Relaxed structures from a DFT study of Zr5Al4 (P63/mcm)

They can include metastable forms and reference structures, such as a clean host or a free molecule. Learned potentials proposed many of the starting structures, and made any amorphous part.

A crystal (Zr5Al4), relaxed in rev-vdW-DF2:
{"group": "P6_3/mcm", "cell": {"a": 8.433, "c": 5.762}, "sites": [["Al", "2b", 0, 0, 0], ["Al", "6g", 0, 0.3697, 0.75], ["Zr", "4d", "1/3", "2/3", 0], ["Zr", "6g", 0, 0.2908, 0.25]]}
